Relaxed structures: P-6m2 ZrTe(11-20) on Fm-3m Cu(111)

2 cells of ZrTe(11-20) on 9 of Cu(111), with [1-10-1] along [10-1]; the film is strained by +0.0% and −2.3% in the plane and +1.2% along its normal. The learned potential PET-MAD placed the film on the substrate, for up to three pairs of terminations. DFT then relaxed up to 6 Å on each side of the interface, with the rest of the substrate held and the rest of the film rigid, and the same atoms of each slab alone.

The interface (54 Cu, 14 Te and 14 Zr atoms), relaxed in r2SCAN+rVV10:
82
Lattice="7.5718 0 0 -3.7859 6.5574 0 0 0 38.4" pbc="T T F"
Cu 1.262 0.724 7.017
Cu 3.786 0.724 7.017
Cu 6.31 0.724 7.017
Cu 0.001 2.909 7.017
Cu 2.524 2.909 7.017
Cu 5.048 2.909 7.017
Cu -1.261 5.095 7.017
Cu 1.262 5.095 7.017
Cu 3.786 5.095 7.017
Cu 0 1.452 9.044
Cu 2.524 1.452 9.044
Cu 5.048 1.452 9.044
Cu -1.262 3.638 9.044
Cu 1.262 3.638 9.044
Cu 3.786 3.638 9.044
Cu -2.524 5.824 9.044
Cu 0 5.824 9.044
Cu 2.524 5.824 9.044
Cu 0.005 0.002 11.077
Cu 2.529 0.002 11.077
Cu 5.053 0.002 11.077
Cu -1.257 2.188 11.077
Cu 1.267 2.188 11.077
Cu 3.791 2.188 11.077
Cu -2.519 4.374 11.077
Cu 0.005 4.374 11.077
Cu 2.529 4.374 11.077
Cu 1.27 0.73 13.143
Cu 3.793 0.742 13.124
Cu 6.304 0.737 13.125
Cu 0.001 2.926 13.124
Cu 2.531 2.918 13.144
Cu 5.046 2.915 13.135
Cu -1.26 5.102 13.111
Cu 1.262 5.104 13.123
Cu 3.793 5.103 13.145
Cu 0.005 1.47 15.15
Cu -0.006 5.85 15.144
Cu 2.544 1.463 15.206
Cu 5.044 1.473 15.21
Cu -1.276 3.647 15.168
Cu 1.275 3.649 15.174
Cu 3.79 3.645 15.223
Cu -2.496 5.817 15.192
Cu 2.52 5.828 15.161
Cu -0.003 4.391 17.128
Cu -1.214 2.169 17.225
Cu 1.265 2.193 17.249
Cu -3.766 6.556 17.157
Cu 1.281 6.554 17.195
Cu 2.487 0.03 17.271
Cu 3.76 2.213 17.328
Cu 2.516 4.392 17.329
Cu 5.019 4.399 17.299
Te 0.016 6.323 19.53
Zr 6.681 0.287 19.573
Te 5.656 3.059 19.55
Zr 0.998 3.563 19.564
Te 1.037 1.361 21.449
Te 2.931 4.635 21.445
Zr 3.903 1.884 21.533
Zr -1.777 5.176 21.529
Zr 6.749 0.247 23.404
Te 5.797 2.985 23.422
Zr 1.071 3.527 23.406
Te 0.119 6.26 23.424
Te 1.059 1.348 25.332
Zr 3.904 1.89 25.332
Te 2.952 4.627 25.332
Zr -1.774 5.169 25.332
Zr 6.705 0.275 27.232
Zr 1.026 3.553 27.232
Te 5.758 3.006 27.267
Te 0.079 6.285 27.267
Te 1.04 1.36 29.153
Zr 3.928 1.877 29.237
Te 2.933 4.638 29.153
Zr -1.751 5.156 29.237
Zr 6.292 0.512 30.587
Zr 0.613 3.791 30.587
Te 5.514 3.147 31.473
Te -0.165 6.426 31.473

The strained slab of P-6m2 ZrTe(11-20) alone (14 Te and 14 Zr atoms), relaxed in r2SCAN+rVV10:
28
Lattice="7.5718 0 0 -3.7859 6.5574 0 0 0 25.6" pbc="T T F"
Te 5.568 3.133 6.671
Te -0.111 6.412 6.671
Zr 6.331 0.506 7.582
Zr 0.652 3.785 7.582
Zr 3.984 1.861 8.918
Zr -1.695 5.14 8.918
Te 1.117 1.331 8.958
Te 3.01 4.609 8.958
Zr 6.769 0.254 10.874
Te 5.81 2.993 10.887
Zr 1.091 3.532 10.874
Te 0.131 6.272 10.887
Te 1.089 1.347 12.801
Zr 3.935 1.889 12.801
Te 2.982 4.626 12.801
Zr -1.744 5.168 12.801
Zr 6.736 0.274 14.702
Te 5.789 3.005 14.737
Zr 1.057 3.553 14.702
Te 0.11 6.284 14.737
Te 1.071 1.359 16.622
Te 2.964 4.638 16.622
Zr 3.959 1.876 16.706
Zr -1.72 5.155 16.706
Zr 6.323 0.512 18.057
Zr 0.644 3.79 18.057
Te 5.545 3.147 18.942
Te -0.134 6.425 18.942
